Relaxed structures: C2/m CoGe(001) on Fm-3m Cu(100)

3 cells of CoGe(001) on 10 of Cu(100), with [130] along [01-2]; the film is strained by +1.6% and −2.3% in the plane and +0.3% along its normal. The learned potential PET-MAD placed the film on the substrate, for up to three pairs of terminations. DFT then relaxed up to 6 Å on each side of the interface, with the rest of the substrate held and the rest of the film rigid, and the same atoms of each slab alone.

The interface (36 Co, 70 Cu and 36 Ge atoms), relaxed in r2SCAN+rVV10:
142
Lattice="2.5239 7.5718 0 -7.5718 2.5239 0 0 0 38.4" pbc="T T F"
Cu -5.048 2.523 6.591
Cu -2.524 2.523 6.591
Cu 0 2.523 6.591
Cu -5.048 5.047 6.591
Cu -2.524 5.047 6.591
Cu 0 5.047 6.591
Cu -5.048 7.571 6.591
Cu -2.524 7.57 6.591
Cu 0 7.57 6.591
Cu 2.524 7.571 6.591
Cu -1.263 1.261 8.309
Cu -6.311 3.785 8.309
Cu -3.787 3.785 8.309
Cu -1.263 3.784 8.309
Cu 1.261 3.784 8.309
Cu -3.787 6.308 8.309
Cu -1.263 6.308 8.309
Cu 1.261 6.308 8.309
Cu -3.787 8.832 8.309
Cu -1.263 8.832 8.309
Cu 0.001 0.001 10.087
Cu -5.047 2.525 10.087
Cu -2.523 2.525 10.087
Cu 0.001 2.525 10.087
Cu -5.047 5.049 10.087
Cu -2.523 5.049 10.087
Cu 0.001 5.049 10.087
Cu -5.047 7.573 10.087
Cu -2.523 7.573 10.087
Cu 0.001 7.573 10.087
Cu -3.786 1.262 11.841
Cu -1.262 1.262 11.841
Cu -6.31 3.786 11.841
Cu -3.786 3.786 11.841
Cu -1.262 3.786 11.841
Cu 1.262 3.786 11.841
Cu -3.786 6.31 11.841
Cu -1.262 6.31 11.841
Cu 1.262 6.31 11.841
Cu -3.786 8.834 11.841
Cu -5.079 5.025 13.625
Cu -2.512 5.025 13.622
Cu 0.009 5.044 13.643
Cu -5.061 7.592 13.623
Cu -0.006 7.562 13.644
Cu 0.011 0.041 13.67
Cu -5.049 2.525 13.701
Cu -2.534 2.492 13.653
Cu 0.016 2.535 13.655
Cu -2.507 7.591 13.653
Cu -3.817 6.265 15.277
Cu -1.235 3.749 15.398
Cu -1.243 6.247 15.447
Cu 1.236 6.342 15.433
Cu -3.848 8.836 15.446
Cu -1.284 1.277 15.466
Cu -3.743 3.768 15.464
Cu 1.28 3.896 15.525
Cu -1.252 8.75 15.545
Cu -6.27 3.937 15.552
Cu -5.044 2.528 17.085
Cu -2.363 4.915 17.142
Cu -2.816 7.349 17.084
Cu -0.011 0.11 17.173
Cu -0.048 2.738 17.233
Cu -4.705 5.421 17.331
Cu 0.002 7.389 17.274
Cu -2.489 2.383 17.385
Cu -5.323 7.815 17.396
Cu -0.082 5.089 18.084
Co -6.092 4.032 18.529
Co -1.609 8.594 18.593
Co -2.112 6.206 19.2
Ge -2.167 3.933 19.34
Ge -0.416 0.668 19.447
Ge -3.822 7.676 19.373
Ge -6.347 6.099 19.539
Ge -4.578 2.874 19.855
Ge -0.191 7.148 19.902
Co 1.673 5.849 19.997
Co -4.247 5.181 20.12
Co -2.4 1.842 20.256
Co -0.489 4.832 20.73
Co -6.342 4.077 20.916
Co -2.093 8.286 20.899
Co -0.914 0.349 21.743
Ge -0.531 2.764 21.84
Co -2.668 3.831 21.78
Ge -2.197 6.122 21.8
Co -4.275 7.265 21.753
Ge -3.787 9.549 21.954
Ge -4.754 4.945 22.439
Ge 1.161 5.633 22.373
Ge -3.036 1.489 22.501
Co -0.843 4.705 23.237
Co -6.766 3.897 23.29
Co -2.518 8.03 23.294
Ge -2.864 3.702 24.152
Ge -4.546 7.068 24.152
Ge 1.343 7.909 24.152
Ge -5.422 2.42 24.645
Ge 0.467 3.261 24.645
Ge -1.215 6.626 24.645
Co -3.297 1.391 24.859
Co -4.979 4.756 24.859
Co 0.91 5.597 24.859
Co -7.105 3.684 25.694
Co -1.216 4.526 25.694
Co -2.899 7.891 25.694
Co -3.347 3.457 26.523
Co -5.03 6.822 26.523
Co 0.86 7.663 26.523
Ge -1.221 2.424 26.741
Ge -2.904 5.789 26.741
Ge -4.586 9.155 26.741
Ge -5.479 4.497 27.2
Ge 0.41 5.338 27.2
Ge -1.272 8.703 27.2
Co 0.069 0.967 28.122
Co -1.613 4.332 28.122
Co -3.296 7.697 28.122
Ge -3.61 3.332 28.904
Ge -5.293 6.697 28.904
Ge 0.597 7.538 28.904
Ge -6.148 2.066 29.522
Ge -0.259 2.908 29.522
Ge -1.941 6.273 29.522
Co -5.718 4.384 29.574
Co 0.171 5.225 29.574
Co -1.512 8.59 29.574
Co -0.297 0.786 30.609
Co -1.979 4.152 30.609
Co -3.662 7.517 30.609
Co -4.249 3.014 31.171
Co -5.932 6.379 31.171
Co -0.043 7.221 31.171
Ge -2.197 1.938 31.303
Ge -3.879 5.304 31.303
Ge 2.01 6.145 31.303
Ge -6.186 4.149 31.953
Ge -0.297 4.99 31.953
Ge -1.979 8.355 31.953

The strained slab of C2/m CoGe(001) alone (36 Co and 36 Ge atoms), relaxed in r2SCAN+rVV10:
72
Lattice="2.5239 7.5718 0 -7.5718 2.5239 0 0 0 26.88" pbc="T T F"
Co -6.255 4.237 6.737
Co -1.966 8.22 6.755
Ge -4.05 7.477 7.388
Ge -0.568 0.75 7.479
Ge -2.222 3.853 7.549
Ge -4.713 2.76 7.583
Ge -0.23 6.994 7.72
Co -2.307 6.083 7.919
Ge -6.322 6.22 7.905
Co -4.348 5.005 8.241
Co -2.648 1.735 8.282
Co 1.724 6.014 8.389
Co -6.399 3.983 9.027
Co -0.456 4.863 8.969
Co -2.195 8.277 9.019
Co -1.018 0.46 9.897
Co -2.611 3.864 9.927
Co -4.309 7.098 9.874
Ge -0.511 2.758 10.028
Ge -3.931 9.46 10
Ge -2.143 6.171 10.207
Ge -3.107 1.533 10.59
Ge -4.765 4.809 10.575
Ge 1.152 5.669 10.629
Co -6.771 3.82 11.439
Co -0.837 4.675 11.436
Co -2.577 8.086 11.45
Ge -2.884 3.684 12.318
Ge -4.567 7.05 12.318
Ge 1.322 7.891 12.318
Ge -5.442 2.402 12.81
Ge 0.447 3.243 12.81
Ge -1.236 6.608 12.81
Co -3.317 1.373 13.025
Co -5 4.738 13.025
Co 0.889 5.579 13.025
Co -7.126 3.666 13.86
Co -1.237 4.508 13.86
Co -2.919 7.873 13.86
Co -3.368 3.439 14.689
Co -5.05 6.804 14.689
Co 0.839 7.645 14.689
Ge -1.242 2.406 14.906
Ge -2.924 5.771 14.906
Ge -4.607 9.137 14.906
Ge -5.5 4.479 15.365
Ge 0.39 5.32 15.365
Ge -1.293 8.686 15.365
Co 0.049 0.949 16.287
Co -1.634 4.314 16.287
Co -3.317 7.679 16.287
Ge -3.631 3.314 17.069
Ge -5.313 6.679 17.069
Ge 0.576 7.52 17.069
Ge -0.279 2.89 17.687
Co -5.739 4.366 17.739
Co 0.15 5.207 17.739
Ge -1.962 6.255 17.687
Co -1.532 8.572 17.739
Ge -3.645 9.62 17.687
Co -0.317 0.769 18.775
Co -2 4.134 18.775
Co -3.682 7.499 18.775
Co -4.27 2.996 19.336
Co -5.952 6.362 19.336
Co -0.063 7.203 19.336
Ge -2.217 1.92 19.468
Ge -3.9 5.286 19.468
Ge 1.989 6.127 19.468
Ge -6.207 4.131 20.118
Ge -0.317 4.972 20.118
Ge -2 8.337 20.118

The interface (36 Co, 70 Cu and 36 Ge atoms), relaxed in r2SCAN+rVV10:
142
Lattice="2.5239 7.5718 0 -7.5718 2.5239 0 0 0 40.32" pbc="T T F"
Cu -5.048 2.523 7.363
Cu -2.524 2.523 7.363
Cu 0 2.523 7.363
Cu -5.048 5.047 7.363
Cu -2.524 5.047 7.363
Cu 0 5.047 7.363
Cu -5.048 7.571 7.363
Cu -2.524 7.57 7.363
Cu 0 7.57 7.363
Cu 2.524 7.571 7.363
Cu -1.263 1.261 9.081
Cu -6.311 3.785 9.081
Cu -3.787 3.785 9.081
Cu -1.263 3.784 9.081
Cu 1.261 3.784 9.081
Cu -3.787 6.308 9.081
Cu -1.263 6.308 9.081
Cu 1.261 6.308 9.081
Cu -3.787 8.832 9.081
Cu -1.263 8.832 9.081
Cu 0.001 0.001 10.858
Cu -5.047 2.525 10.858
Cu -2.523 2.525 10.858
Cu 0.001 2.525 10.858
Cu -5.047 5.049 10.858
Cu -2.523 5.049 10.858
Cu 0.001 5.049 10.858
Cu -5.047 7.573 10.858
Cu -2.523 7.573 10.858
Cu 0.001 7.573 10.858
Cu -3.786 1.262 12.612
Cu -1.262 1.262 12.612
Cu -6.31 3.786 12.612
Cu -3.786 3.786 12.612
Cu -1.262 3.786 12.612
Cu 1.262 3.786 12.612
Cu -3.786 6.31 12.612
Cu -1.262 6.31 12.612
Cu 1.262 6.31 12.612
Cu -3.786 8.834 12.612
Cu -5.035 2.526 14.436
Cu -2.519 2.508 14.407
Cu -0.021 2.488 14.411
Cu -5.054 5.047 14.449
Cu -2.529 5.058 14.405
Cu -0.013 5.064 14.414
Cu 2.515 7.549 14.416
Cu -5.048 7.588 14.415
Cu -2.498 7.593 14.434
Cu 0.017 7.574 14.463
Cu 1.173 3.807 16.148
Cu -6.351 3.707 16.207
Cu -1.299 3.743 16.177
Cu -3.725 3.803 16.229
Cu -3.766 6.381 16.185
Cu -1.225 1.213 16.333
Cu -3.717 1.312 16.268
Cu -1.27 6.286 16.252
Cu 1.277 6.288 16.293
Cu -3.774 8.854 16.265
Cu -5.117 5.106 17.679
Cu -0.19 4.83 17.991
Cu -2.497 7.665 17.958
Cu 0.083 2.375 18.132
Cu -4.931 2.647 18.098
Cu -2.33 2.697 18.124
Cu -5.097 7.477 18.096
Cu 0.03 7.516 18.08
Cu -2.724 5.242 18.237
Cu -4.929 9.936 18.246
Ge -3.428 1.411 19.785
Ge 0.88 5.905 19.765
Ge -4.897 4.611 19.855
Ge -1.51 4.358 20.137
Ge -3.413 7.731 20.137
Ge 0.216 1.159 20.331
Co -1.309 6.693 20.25
Co 0.652 3.481 20.451
Co -5.383 2.428 20.602
Co -1.654 2.295 21.101
Co -3.303 5.593 21.156
Co -5.025 9.04 21.154
Co -5.504 4.559 22.114
Co 0.369 5.49 22.05
Co -1.203 8.715 22.096
Ge -3.37 3.498 22.221
Ge -5.083 6.875 22.154
Ge 0.92 7.779 22.276
Ge -1.702 6.464 22.728
Ge -5.883 2.205 22.837
Ge -0.039 3.147 22.753
Co -2.015 2.117 23.59
Co -3.704 5.475 23.58
Co -5.385 8.774 23.587
Ge -5.722 4.471 24.497
Ge 0.161 5.304 24.481
Ge -1.494 8.638 24.497
Ge -0.708 0.643 24.962
Ge -2.39 4.008 24.962
Ge -4.073 7.374 24.962
Co -6.154 2.138 25.177
Co -0.265 2.979 25.177
Co -1.948 6.344 25.177
Co -2.391 1.908 26.012
Co -4.074 5.273 26.012
Co 1.815 6.114 26.012
Co -6.205 4.204 26.841
Co -0.315 5.046 26.841
Co -1.998 8.411 26.841
Ge -4.079 3.171 27.058
Ge -5.761 6.537 27.058
Ge 0.128 7.378 27.058
Ge -0.746 2.73 27.548
Ge -2.429 6.095 27.548
Ge -4.112 9.46 27.548
Co -2.769 1.724 28.414
Co -4.452 5.089 28.414
Co 1.438 5.93 28.414
Ge -6.463 4.081 29.252
Ge -0.574 4.922 29.252
Ge -2.256 8.287 29.252
Ge -3.152 3.637 29.825
Ge -4.834 7.002 29.825
Ge 1.055 7.843 29.825
Co -1.02 2.598 29.945
Co -2.702 5.963 29.945
Co -4.385 9.329 29.945
Co -3.188 1.517 30.83
Co -4.871 4.883 30.83
Co 1.018 5.724 30.83
Co -7.016 3.805 31.538
Co -1.127 4.646 31.538
Co -2.81 8.012 31.538
Ge -4.942 2.742 32.084
Ge 0.948 3.583 32.084
Ge -0.735 6.948 32.084
Ge -1.457 2.378 32.332
Ge -3.14 5.744 32.332
Ge -4.822 9.109 32.332
Co -3.362 1.427 33.125
Co -5.044 4.792 33.125
Co 0.845 5.633 33.125

The strained slab of C2/m CoGe(001) alone (36 Co and 36 Ge atoms), relaxed in r2SCAN+rVV10:
72
Lattice="2.5239 7.5718 0 -7.5718 2.5239 0 0 0 26.88" pbc="T T F"
Ge -3.397 1.394 6.719
Ge -5.08 4.759 6.719
Ge 0.809 5.601 6.719
Ge 0.217 1.098 7.344
Ge -1.465 4.463 7.344
Ge -3.148 7.828 7.343
Co -5.298 2.547 7.591
Co 0.592 3.389 7.591
Co -1.092 6.754 7.591
Co -1.678 2.254 8.075
Co -3.361 5.619 8.075
Co -5.043 8.984 8.075
Co -5.491 4.553 9.136
Co 0.398 5.395 9.136
Co -1.284 8.761 9.136
Ge -3.39 3.5 9.157
Ge -5.073 6.865 9.156
Ge 0.816 7.707 9.157
Ge -5.916 2.238 9.818
Ge -0.027 3.08 9.818
Ge -1.71 6.445 9.818
Co -2.023 2.078 10.568
Co -3.706 5.444 10.568
Co -5.388 8.808 10.568
Ge -5.72 4.443 11.514
Ge 0.169 5.285 11.514
Ge -1.513 8.65 11.514
Ge -0.719 0.628 11.965
Ge -2.401 3.993 11.965
Ge -4.084 7.358 11.965
Co -6.165 2.123 12.18
Co -0.276 2.964 12.18
Co -1.959 6.329 12.18
Co -2.402 1.892 13.015
Co -4.085 5.258 13.015
Co 1.804 6.099 13.015
Co -6.216 4.189 13.844
Co -0.327 5.03 13.844
Co -2.009 8.395 13.844
Ge -4.09 3.156 14.062
Ge -5.772 6.521 14.062
Ge 0.117 7.363 14.062
Ge -0.757 2.715 14.552
Ge -2.44 6.08 14.552
Ge -4.123 9.445 14.552
Co -2.78 1.708 15.418
Co -4.463 5.073 15.418
Co 1.427 5.915 15.418
Ge -6.474 4.066 16.255
Ge -0.585 4.907 16.255
Ge -2.267 8.272 16.255
Ge -3.163 3.622 16.829
Ge -4.846 6.987 16.829
Ge 1.044 7.828 16.829
Co -1.031 2.583 16.949
Co -2.713 5.948 16.949
Co -4.396 9.313 16.949
Co -3.199 1.502 17.834
Co -4.882 4.867 17.834
Co 1.007 5.709 17.834
Co -7.027 3.79 18.542
Co -1.138 4.631 18.542
Co -2.821 7.996 18.542
Ge -4.953 2.726 19.088
Ge 0.937 3.568 19.088
Ge -0.746 6.933 19.088
Ge -1.468 2.363 19.335
Ge -3.151 5.728 19.335
Ge -4.833 9.094 19.335
Co -3.373 1.411 20.128
Co -5.055 4.777 20.128
Co 0.834 5.618 20.128

The interface (36 Co, 70 Cu and 36 Ge atoms), relaxed in r2SCAN+rVV10:
142
Lattice="2.5239 7.5718 0 -7.5718 2.5239 0 0 0 40.32" pbc="T T F"
Cu -5.048 2.523 7.323
Cu -2.524 2.523 7.323
Cu 0 2.523 7.323
Cu -5.048 5.047 7.323
Cu -2.524 5.047 7.323
Cu 0 5.047 7.323
Cu -5.048 7.571 7.323
Cu -2.524 7.57 7.323
Cu 0 7.57 7.323
Cu 2.524 7.571 7.323
Cu -1.263 1.261 9.041
Cu -6.311 3.785 9.041
Cu -3.787 3.785 9.041
Cu -1.263 3.784 9.041
Cu 1.261 3.784 9.041
Cu -3.787 6.308 9.041
Cu -1.263 6.308 9.041
Cu 1.261 6.308 9.041
Cu -3.787 8.832 9.041
Cu -1.263 8.832 9.041
Cu 0.001 0.001 10.819
Cu -5.047 2.525 10.819
Cu -2.523 2.525 10.819
Cu 0.001 2.525 10.819
Cu -5.047 5.049 10.819
Cu -2.523 5.049 10.819
Cu 0.001 5.049 10.819
Cu -5.047 7.573 10.819
Cu -2.523 7.573 10.819
Cu 0.001 7.573 10.819
Cu -3.786 1.262 12.573
Cu -1.262 1.262 12.573
Cu -6.31 3.786 12.573
Cu -3.786 3.786 12.573
Cu -1.262 3.786 12.573
Cu 1.262 3.786 12.573
Cu -3.786 6.31 12.573
Cu -1.262 6.31 12.573
Cu 1.262 6.31 12.573
Cu -3.786 8.834 12.573
Cu -5.039 7.582 14.347
Cu 0.011 0.038 14.363
Cu -5.037 2.539 14.41
Cu -2.551 2.506 14.391
Cu -0.008 2.509 14.385
Cu -5.035 5.007 14.371
Cu -2.538 5.007 14.357
Cu -0.004 5.033 14.385
Cu -2.525 7.585 14.366
Cu -0.017 7.59 14.381
Cu -6.245 6.267 16.084
Cu -3.773 6.292 16.108
Cu -1.326 6.256 16.102
Cu 1.289 6.389 16.088
Cu -3.8 8.876 16.149
Cu -1.285 1.267 16.227
Cu -1.314 3.714 16.171
Cu -1.309 8.836 16.236
Cu -6.312 3.8 16.258
Cu -3.758 3.763 16.322
Cu 0.08 5.003 17.64
Cu -0.135 7.433 17.835
Cu -5.073 7.726 17.824
Cu 0.025 2.611 17.947
Cu -2.651 7.431 17.912
Cu -5.221 2.473 18.02
Cu -4.849 5.225 17.986
Cu -0.135 0.162 18.198
Cu -2.487 2.331 18.195
Cu -2.299 4.91 18.194
Ge -3.887 3.531 19.776
Co -6.198 4.287 19.782
Co -0.263 5.529 19.835
Ge -5.729 6.71 19.843
Co -1.685 8.581 19.765
Ge 0.547 7.802 20.011
Ge -0.593 3.135 20.332
Ge -2.36 6.4 20.322
Ge -3.823 9.567 20.324
Co -2.528 2.15 21.143
Co -4.277 5.373 21.124
Co 1.733 6.18 21.119
Ge -6.27 4.34 22.098
Ge -0.389 5.255 22.129
Ge -2.012 8.583 22.097
Ge -4.612 7.28 22.541
Ge -1.182 0.605 22.563
Ge -2.921 3.979 22.569
Co -0.78 2.926 22.808
Co -2.519 6.271 22.787
Co -4.146 9.6 22.791
Co -2.918 1.836 23.575
Co -4.648 5.186 23.593
Co 1.274 6.05 23.575
Co -6.771 4.108 24.436
Co -0.883 4.988 24.441
Co -2.539 8.329 24.432
Ge -4.648 3.072 24.605
Ge 1.22 3.918 24.597
Ge -0.428 7.295 24.613
Ge -1.314 2.645 25.136
Ge -2.996 6.01 25.136
Ge -4.679 9.375 25.136
Co -3.313 1.644 26
Co -4.995 5.009 26
Co 0.894 5.85 26
Ge -6.995 4.011 26.863
Ge -1.106 4.853 26.863
Ge -2.788 8.218 26.863
Ge -3.664 3.57 27.355
Ge -5.346 6.935 27.355
Ge 0.543 7.777 27.355
Co -1.539 2.541 27.57
Co -3.221 5.906 27.57
Co -4.904 9.271 27.57
Co -3.686 1.457 28.405
Co -5.368 4.822 28.405
Co 0.521 5.663 28.405
Co 0.05 1.224 29.21
Co -1.633 4.59 29.21
Co -3.315 7.955 29.21
Ge -5.389 2.711 29.469
Ge 0.5 3.552 29.469
Ge -1.183 6.917 29.469
Ge -2.068 2.268 29.917
Ge -3.751 5.633 29.917
Ge 2.138 6.474 29.917
Co -5.778 4.619 30.824
Co 0.111 5.46 30.824
Co -1.572 8.825 30.824
Ge -0.274 1.064 31.634
Ge -1.957 4.429 31.634
Ge -3.64 7.795 31.634
Co -2.323 2.145 32.222
Co -4.005 5.51 32.222
Co 1.884 6.351 32.222
Ge -4.492 3.163 32.387
Ge -6.174 6.528 32.387
Ge -0.285 7.369 32.387
Co -6.297 4.362 33.103
Co -0.408 5.203 33.103
Co -2.091 8.569 33.103

The strained slab of C2/m CoGe(001) alone (36 Co and 36 Ge atoms), relaxed in r2SCAN+rVV10:
72
Lattice="2.5239 7.5718 0 -7.5718 2.5239 0 0 0 26.88" pbc="T T F"
Co -6.071 4.462 6.816
Co -0.182 5.303 6.816
Co -1.864 8.668 6.816
Ge -3.999 3.395 6.938
Ge -5.681 6.76 6.938
Ge 0.208 7.601 6.938
Ge -0.599 2.991 7.301
Ge -2.282 6.356 7.301
Ge -3.965 9.721 7.301
Co -2.55 2.016 8.073
Co -4.233 5.381 8.073
Co 1.657 6.222 8.073
Ge -6.323 4.336 9.093
Ge -0.434 5.177 9.093
Ge -2.116 8.542 9.093
Ge -1.256 0.559 9.507
Ge -2.939 3.924 9.507
Ge -4.622 7.29 9.507
Co -0.838 2.871 9.771
Co -2.521 6.237 9.771
Co -4.203 9.602 9.771
Co -2.973 1.804 10.525
Co -4.656 5.169 10.525
Co 1.234 6.01 10.525
Co -6.79 4.102 11.417
Co -0.901 4.943 11.417
Co -2.583 8.309 11.417
Ge -4.671 3.058 11.572
Ge 1.219 3.899 11.572
Ge -0.464 7.264 11.572
Ge -1.343 2.619 12.102
Ge -3.026 5.984 12.102
Ge -4.708 9.35 12.102
Co -3.342 1.618 12.966
Co -5.025 4.983 12.966
Co 0.865 5.824 12.966
Ge -7.024 3.986 13.829
Ge -1.135 4.827 13.829
Ge -2.818 8.192 13.829
Ge -3.693 3.544 14.322
Ge -5.376 6.91 14.322
Ge 0.513 7.751 14.322
Co -1.568 2.515 14.536
Co -3.251 5.88 14.536
Co -4.933 9.246 14.536
Co -3.715 1.431 15.371
Co -5.398 4.796 15.371
Co 0.492 5.637 15.371
Co 0.021 1.199 16.176
Co -1.662 4.564 16.176
Co -3.345 7.929 16.176
Ge -5.419 2.685 16.435
Ge 0.471 3.526 16.435
Ge -1.212 6.891 16.435
Ge -2.098 2.242 16.883
Ge -3.78 5.607 16.883
Ge 2.109 6.449 16.883
Co -5.808 4.593 17.79
Co 0.082 5.434 17.79
Co -1.601 8.8 17.79
Ge -0.304 1.038 18.6
Ge -1.986 4.404 18.6
Ge -3.669 7.769 18.6
Co -2.352 2.119 19.188
Co -4.035 5.484 19.188
Co 1.855 6.326 19.188
Ge -4.521 3.137 19.353
Ge -6.204 6.502 19.353
Ge -0.315 7.343 19.353
Co -6.327 4.336 20.069
Co -0.437 5.178 20.069
Co -2.12 8.543 20.069
